Relaxed structures from a DFT study of the Au vacancy at the top of the slip by 1/6[11-2] on (111) in Au (Fm-3m)

They can include metastable forms and reference structures, such as a clean host or a free molecule. Learned potentials proposed many of the starting structures, and made any amorphous part.

A guest at one site (Au107), relaxed in r2SCAN with the slip held:
107
Lattice="8.7494 -5.0515 0 0 10.1029 0 0.802 0.4631 21.5242" pbc="T T T"
Au 5.834 -1.686 1.141
Au 7.289 0.843 1.145
Au 5.831 3.367 1.146
Au 1.457 5.896 1.141
Au 4.374 5.891 1.145
Au 8.75 -1.686 1.153
Au 1.458 0.842 1.162
Au 4.374 0.843 1.155
Au 2.917 3.367 1.155
Au 8.751 3.37 1.155
Au 7.294 5.893 1.155
Au 2.915 8.421 1.153
Au 4.376 -0.844 3.529
Au 7.288 -0.843 3.531
Au 5.833 1.688 3.541
Au 8.748 1.685 3.533
Au 1.457 4.212 3.529
Au 4.378 4.207 3.541
Au 7.292 4.21 3.539
Au 2.914 6.733 3.531
Au 5.833 6.734 3.533
Au 8.754 -3.373 3.554
Au 2.915 1.683 3.551
Au 1.456 9.268 3.554
Au 7.298 -2.533 5.916
Au 5.821 0 5.917
Au 8.747 -0.002 5.909
Au 4.366 2.521 5.936
Au 7.295 2.537 5.925
Au 2.91 5.041 5.917
Au 5.844 5.049 5.925
Au 1.455 7.586 5.916
Au 4.371 7.576 5.909
Au 2.892 0.018 5.955
Au 1.461 2.496 5.955
Au 8.785 5.072 5.982
Au 5.832 -1.684 8.29
Au 8.765 -1.708 8.274
Au 4.303 0.83 8.302
Au 7.283 0.852 8.291
Au 2.87 3.312 8.302
Au 5.838 3.37 8.305
Au 8.798 3.42 8.302
Au 1.457 5.893 8.29
Au 4.379 5.881 8.291
Au 7.361 5.91 8.302
Au 2.903 8.444 8.274
Au 2.247 -0.348 10.639
Au 0.822 2.12 10.639
Au 6.643 -2.906 10.736
Au 5.17 -0.38 10.733
Au 8.095 -0.391 10.725
Au 3.704 2.139 10.737
Au 6.636 2.145 10.746
Au 2.256 4.668 10.733
Au 5.176 4.674 10.746
Au 8.109 4.682 10.732
Au 0.805 7.206 10.736
Au 3.709 7.206 10.725
Au 5.177 -2.066 13.121
Au 8.096 -2.068 13.119
Au 0.816 0.471 13.09
Au 3.714 0.456 13.112
Au 6.637 0.458 13.124
Au 2.252 2.988 13.112
Au 5.174 2.987 13.128
Au 8.094 2.994 13.132
Au 0.799 5.517 13.121
Au 3.715 5.519 13.124
Au 6.64 5.513 13.132
Au 2.257 8.045 13.119
Au 8.099 -3.747 15.503
Au 3.718 -1.221 15.503
Au 6.633 -1.222 15.513
Au 2.26 1.305 15.497
Au 5.177 1.304 15.509
Au 8.093 1.305 15.514
Au 0.802 3.83 15.503
Au 3.718 3.831 15.509
Au 6.633 3.83 15.515
Au 2.258 6.355 15.513
Au 5.177 6.356 15.514
Au 0.804 8.887 15.503
Au 6.637 -2.905 17.897
Au 2.261 -0.377 17.893
Au 5.174 -0.379 17.897
Au 8.093 -0.38 17.898
Au 0.804 2.146 17.893
Au 3.716 2.145 17.893
Au 6.634 2.148 17.902
Au 2.258 4.67 17.897
Au 5.177 4.672 17.902
Au 8.097 4.675 17.895
Au 0.802 7.2 17.897
Au 3.718 7.199 17.898
Au 5.176 -2.062 20.284
Au 8.096 -2.066 20.284
Au 0.804 0.464 20.289
Au 3.717 0.465 20.29
Au 6.634 0.463 20.284
Au 2.261 2.986 20.29
Au 5.174 2.987 20.287
Au 8.094 2.991 20.285
Au 0.802 5.513 20.284
Au 3.718 5.514 20.284
Au 6.637 5.514 20.285
Au 2.259 8.044 20.284

A guest at one site (Au107), relaxed in r2SCAN with the slip held:
107
Lattice="8.7494 -5.0515 0 0 10.1029 0 0.802 0.4631 21.5242" pbc="T T T"
Au 5.832 -1.685 1.155
Au 8.749 -1.682 1.155
Au 1.457 0.841 1.151
Au 4.375 0.846 1.167
Au 7.292 0.841 1.15
Au 2.92 3.365 1.167
Au 5.828 3.365 1.166
Au 8.75 3.369 1.155
Au 1.457 5.893 1.155
Au 4.374 5.895 1.15
Au 7.293 5.893 1.155
Au 2.918 8.418 1.155
Au 8.758 -3.367 3.537
Au 4.375 -0.83 3.54
Au 7.286 -0.834 3.536
Au 8.74 1.684 3.537
Au 1.468 4.204 3.54
Au 7.281 4.204 3.539
Au 2.921 6.727 3.536
Au 5.828 6.727 3.537
Au 1.463 9.268 3.537
Au 2.947 1.701 3.579
Au 5.803 1.701 3.577
Au 4.375 4.175 3.577
Au 7.291 -2.525 5.9
Au 2.944 0.048 5.902
Au 8.749 0.001 5.903
Au 5.803 0.051 5.904
Au 1.514 2.526 5.902
Au 7.234 2.526 5.903
Au 2.946 5.001 5.904
Au 5.804 5.002 5.903
Au 8.75 5.052 5.902
Au 1.459 7.577 5.9
Au 4.375 7.576 5.903
Au 4.371 0.873 8.238
Au 2.942 3.349 8.238
Au 5.809 3.354 8.24
Au 5.83 -1.676 8.276
Au 8.758 -1.684 8.275
Au 1.468 0.848 8.28
Au 7.278 0.847 8.276
Au 8.745 3.366 8.274
Au 1.463 5.887 8.276
Au 4.373 5.88 8.276
Au 7.288 5.89 8.274
Au 2.921 8.427 8.275
Au 6.636 -2.903 10.73
Au 2.26 -0.38 10.739
Au 5.178 -0.378 10.733
Au 8.096 -0.376 10.729
Au 0.801 2.147 10.739
Au 3.716 2.146 10.715
Au 6.63 2.148 10.726
Au 2.262 4.673 10.733
Au 5.175 4.668 10.726
Au 8.092 4.672 10.733
Au 0.803 7.198 10.73
Au 3.722 7.2 10.729
Au 5.177 -2.064 13.128
Au 8.092 -2.061 13.13
Au 0.802 0.463 13.132
Au 3.72 0.466 13.124
Au 6.634 0.463 13.127
Au 2.263 2.988 13.124
Au 5.176 2.989 13.119
Au 8.093 2.989 13.125
Au 0.801 5.515 13.128
Au 3.718 5.514 13.127
Au 6.635 5.514 13.125
Au 2.261 8.039 13.13
Au 8.093 -3.747 15.517
Au 3.719 -1.22 15.515
Au 6.634 -1.221 15.517
Au 2.263 1.306 15.514
Au 5.177 1.307 15.514
Au 8.091 1.305 15.515
Au 0.803 3.831 15.515
Au 3.72 3.829 15.514
Au 6.633 3.83 15.513
Au 2.26 6.356 15.517
Au 5.176 6.355 15.515
Au 0.801 8.883 15.517
Au 6.634 -2.905 17.902
Au 2.261 -0.378 17.902
Au 5.177 -0.376 17.903
Au 8.093 -0.378 17.903
Au 0.803 2.147 17.902
Au 3.72 2.148 17.907
Au 6.634 2.147 17.907
Au 2.262 4.671 17.903
Au 5.177 4.671 17.907
Au 8.091 4.671 17.903
Au 0.801 7.198 17.902
Au 3.719 7.198 17.903
Au 5.177 -2.06 20.287
Au 8.093 -2.063 20.289
Au 0.8 0.462 20.286
Au 3.719 0.464 20.296
Au 6.634 0.464 20.295
Au 2.261 2.989 20.296
Au 5.177 2.989 20.301
Au 8.092 2.989 20.296
Au 0.804 5.513 20.287
Au 3.719 5.513 20.295
Au 6.635 5.513 20.296
Au 2.26 8.04 20.289

A guest at one site (Au107), relaxed in r2SCAN with the slip held:
107
Lattice="8.7494 -5.0515 0 0 10.1029 0 0.802 0.4631 21.5242" pbc="T T T"
Au 5.828 -1.677 1.156
Au 8.759 -1.69 1.159
Au 7.282 0.842 1.156
Au 1.488 0.859 1.198
Au 4.345 0.859 1.196
Au 2.917 3.333 1.196
Au 5.823 3.362 1.158
Au 8.754 3.375 1.156
Au 1.462 5.886 1.156
Au 4.37 5.886 1.156
Au 7.3 5.894 1.156
Au 2.916 8.431 1.159
Au 8.806 -3.367 3.522
Au 4.346 -0.792 3.521
Au 7.291 -0.842 3.521
Au 5.777 1.684 3.521
Au 8.749 1.684 3.521
Au 1.487 4.16 3.521
Au 4.346 4.161 3.521
Au 7.291 4.21 3.522
Au 2.916 6.735 3.521
Au 5.833 6.735 3.521
Au 1.487 9.31 3.522
Au 2.917 0.035 5.848
Au 1.489 2.509 5.848
Au 4.345 2.509 5.847
Au 7.3 -2.526 5.887
Au 5.823 0.006 5.884
Au 8.753 -0.008 5.887
Au 7.283 2.525 5.887
Au 2.916 5.04 5.884
Au 5.828 5.044 5.887
Au 8.76 5.057 5.885
Au 1.462 7.585 5.887
Au 4.37 7.584 5.887
Au 5.833 -1.684 8.276
Au 8.746 -1.684 8.283
Au 1.464 0.845 8.268
Au 4.371 0.844 8.266
Au 7.291 0.841 8.278
Au 2.916 3.364 8.266
Au 5.837 3.37 8.284
Au 8.75 3.369 8.277
Au 1.458 5.894 8.276
Au 4.373 5.894 8.278
Au 7.292 5.893 8.277
Au 2.915 8.416 8.283
Au 6.637 -2.904 10.739
Au 2.259 -0.377 10.734
Au 5.174 -0.378 10.731
Au 8.093 -0.376 10.742
Au 0.803 2.145 10.734
Au 3.719 2.147 10.728
Au 6.635 2.145 10.739
Au 2.259 4.67 10.731
Au 5.176 4.674 10.739
Au 8.092 4.672 10.739
Au 0.804 7.2 10.739
Au 3.721 7.197 10.742
Au 5.177 -2.062 13.134
Au 8.094 -2.062 13.134
Au 0.804 0.464 13.132
Au 3.718 0.465 13.13
Au 6.632 0.463 13.133
Au 2.262 2.988 13.13
Au 5.175 2.988 13.132
Au 8.093 2.99 13.135
Au 0.803 5.514 13.134
Au 3.717 5.513 13.133
Au 6.635 5.514 13.135
Au 2.261 8.041 13.134
Au 8.094 -3.747 15.52
Au 3.718 -1.218 15.521
Au 6.635 -1.22 15.522
Au 2.262 1.306 15.525
Au 5.175 1.305 15.525
Au 8.092 1.305 15.521
Au 0.804 3.829 15.521
Au 3.718 3.829 15.525
Au 6.633 3.829 15.522
Au 2.261 6.356 15.522
Au 5.176 6.356 15.521
Au 0.802 8.883 15.52
Au 6.635 -2.905 17.907
Au 2.261 -0.378 17.914
Au 5.176 -0.378 17.914
Au 8.095 -0.38 17.905
Au 0.803 2.147 17.914
Au 3.718 2.147 17.919
Au 6.634 2.147 17.914
Au 2.261 4.672 17.914
Au 5.177 4.672 17.914
Au 8.091 4.671 17.904
Au 0.802 7.198 17.907
Au 3.719 7.201 17.905
Au 5.176 -2.064 20.298
Au 8.093 -2.061 20.298
Au 0.801 0.463 20.293
Au 3.718 0.467 20.309
Au 6.636 0.462 20.293
Au 2.264 2.987 20.309
Au 5.172 2.986 20.309
Au 8.093 2.99 20.298
Au 0.801 5.514 20.298
Au 3.718 5.516 20.293
Au 6.636 5.514 20.298
Au 2.262 8.039 20.298

A guest at one site (Au107), relaxed in r2SCAN with the slip held:
107
Lattice="8.7494 -5.0515 0 0 10.1029 0 0.802 0.4631 21.5242" pbc="T T T"
Au 5.833 -1.684 1.14
Au 8.778 -1.734 1.14
Au 4.318 0.842 1.14
Au 7.291 0.842 1.14
Au 2.888 3.319 1.14
Au 5.833 3.368 1.14
Au 8.778 3.417 1.14
Au 1.458 5.893 1.14
Au 4.375 5.893 1.14
Au 7.348 5.893 1.14
Au 2.888 8.469 1.14
Au 8.779 -3.385 3.466
Au 4.364 -0.836 3.502
Au 7.296 -0.849 3.505
Au 2.887 1.667 3.464
Au 5.825 1.683 3.506
Au 8.754 1.691 3.506
Au 1.458 4.198 3.502
Au 4.37 4.203 3.506
Au 7.301 4.215 3.504
Au 2.913 6.743 3.505
Au 5.842 6.735 3.506
Au 1.458 9.295 3.466
Au 7.29 -2.525 5.892
Au 2.913 0.002 5.876
Au 5.833 -0.002 5.887
Au 8.75 0.001 5.887
Au 1.458 2.521 5.876
Au 4.376 2.526 5.893
Au 7.29 2.526 5.888
Au 5.833 5.05 5.888
Au 2.915 5.052 5.887
Au 8.754 5.054 5.877
Au 1.459 7.576 5.892
Au 4.376 7.577 5.887
Au 5.83 -1.683 8.288
Au 8.75 -1.685 8.28
Au 1.458 0.842 8.275
Au 4.373 0.842 8.28
Au 7.291 0.842 8.287
Au 2.916 3.366 8.28
Au 5.836 3.37 8.29
Au 8.75 3.368 8.279
Au 1.457 5.891 8.288
Au 4.375 5.893 8.287
Au 7.292 5.894 8.279
Au 2.916 8.42 8.28
Au 6.635 -2.905 10.743
Au 2.26 -0.377 10.74
Au 5.176 -0.377 10.743
Au 8.093 -0.381 10.744
Au 0.804 2.145 10.74
Au 3.717 2.146 10.741
Au 6.635 2.147 10.747
Au 2.261 4.671 10.743
Au 5.177 4.673 10.747
Au 8.095 4.673 10.741
Au 0.801 7.199 10.743
Au 3.717 7.2 10.744
Au 5.177 -2.062 13.139
Au 8.095 -2.064 13.139
Au 0.803 0.464 13.142
Au 3.717 0.464 13.143
Au 6.634 0.462 13.139
Au 2.26 2.987 13.143
Au 5.174 2.987 13.14
Au 8.094 2.99 13.139
Au 0.803 5.514 13.139
Au 3.718 5.514 13.139
Au 6.636 5.514 13.139
Au 2.26 8.043 13.139
Au 8.094 -3.746 15.532
Au 3.718 -1.22 15.532
Au 6.637 -1.222 15.524
Au 2.26 1.305 15.537
Au 5.176 1.305 15.532
Au 8.093 1.305 15.525
Au 0.803 3.83 15.532
Au 3.718 3.83 15.532
Au 6.633 3.83 15.523
Au 2.26 6.359 15.524
Au 5.176 6.356 15.525
Au 0.803 8.883 15.532
Au 6.635 -2.903 17.916
Au 2.26 -0.375 17.927
Au 5.178 -0.38 17.911
Au 8.092 -0.379 17.916
Au 0.806 2.145 17.927
Au 3.714 2.144 17.927
Au 6.635 2.149 17.916
Au 2.26 4.674 17.911
Au 5.178 4.672 17.916
Au 8.092 4.672 17.911
Au 0.804 7.197 17.916
Au 3.718 7.197 17.916
Au 5.172 -2.055 20.298
Au 8.103 -2.069 20.301
Au 0.832 0.48 20.34
Au 3.689 0.48 20.338
Au 6.626 0.463 20.298
Au 2.26 2.954 20.338
Au 5.167 2.983 20.3
Au 8.098 2.996 20.298
Au 0.806 5.507 20.298
Au 3.714 5.507 20.298
Au 6.643 5.515 20.298
Au 2.26 8.052 20.301

A guest at one site (Au107), relaxed in r2SCAN with the slip held:
107
Lattice="8.7494 -5.0515 0 0 10.1029 0 0.802 0.4631 21.5242" pbc="T T T"
Au 5.837 -1.691 1.124
Au 8.749 -1.696 1.12
Au 1.428 0.825 1.082
Au 4.366 0.841 1.124
Au 7.296 0.849 1.124
Au 2.912 3.361 1.124
Au 5.843 3.373 1.122
Au 8.749 3.402 1.084
Au 1.454 5.901 1.124
Au 4.383 5.894 1.124
Au 7.321 5.876 1.084
Au 2.906 8.425 1.12
Au 8.75 -3.372 3.494
Au 4.375 -0.844 3.506
Au 7.292 -0.841 3.505
Au 2.917 1.684 3.51
Au 5.832 1.685 3.505
Au 8.75 1.682 3.511
Au 1.457 4.211 3.506
Au 4.375 4.208 3.505
Au 7.295 4.212 3.495
Au 2.918 6.736 3.505
Au 5.832 6.736 3.511
Au 1.454 9.263 3.494
Au 7.292 -2.527 5.89
Au 2.915 0 5.89
Au 5.834 0 5.896
Au 8.75 -0.003 5.899
Au 1.457 2.525 5.89
Au 4.377 2.527 5.899
Au 7.291 2.527 5.889
Au 2.917 5.052 5.896
Au 5.834 5.051 5.889
Au 8.75 5.052 5.885
Au 1.458 7.578 5.89
Au 4.373 7.579 5.899
Au 5.833 -1.685 8.29
Au 8.749 -1.687 8.291
Au 1.457 0.841 8.288
Au 4.374 0.842 8.29
Au 7.292 0.843 8.292
Au 2.916 3.367 8.29
Au 5.835 3.369 8.29
Au 8.749 3.37 8.286
Au 1.458 5.894 8.29
Au 4.376 5.894 8.292
Au 7.293 5.892 8.286
Au 2.914 8.421 8.291
Au 6.637 -2.906 10.749
Au 5.175 -0.379 10.748
Au 8.094 -0.38 10.749
Au 6.636 2.148 10.75
Au 2.259 4.672 10.748
Au 5.178 4.673 10.75
Au 0.802 7.201 10.749
Au 3.718 7.199 10.749
Au 2.259 -0.377 10.754
Au 0.803 2.145 10.754
Au 3.717 2.146 10.75
Au 8.094 4.673 10.752
Au 5.179 -2.064 13.141
Au 8.094 -2.064 13.15
Au 6.634 0.463 13.144
Au 5.175 2.988 13.141
Au 8.094 2.99 13.15
Au 0.802 5.517 13.141
Au 3.718 5.514 13.144
Au 6.636 5.515 13.15
Au 2.26 8.041 13.15
Au 0.802 0.463 13.155
Au 3.718 0.464 13.151
Au 2.26 2.988 13.151
Au 8.097 -3.749 15.545
Au 3.72 -1.222 15.529
Au 6.634 -1.221 15.534
Au 2.256 1.302 15.545
Au 5.177 1.307 15.534
Au 8.095 1.304 15.534
Au 0.802 3.832 15.529
Au 3.72 3.83 15.534
Au 6.634 3.83 15.53
Au 2.259 6.356 15.534
Au 5.177 6.358 15.534
Au 0.802 8.887 15.545
Au 6.645 -2.911 17.92
Au 5.168 -0.379 17.916
Au 8.097 -0.386 17.916
Au 3.709 2.141 17.918
Au 6.64 2.154 17.916
Au 2.256 4.665 17.916
Au 5.185 4.673 17.916
Au 0.802 7.21 17.92
Au 3.714 7.206 17.916
Au 2.23 -0.362 17.956
Au 0.802 2.112 17.956
Au 8.123 4.69 17.958
Au 5.177 -2.063 20.282
Au 8.122 -2.112 20.282
Au 3.663 0.463 20.282
Au 6.635 0.463 20.282
Au 2.232 2.94 20.282
Au 5.177 2.989 20.282
Au 8.121 3.037 20.282
Au 0.802 5.515 20.282
Au 3.718 5.515 20.282
Au 6.691 5.515 20.282
Au 2.232 8.09 20.282
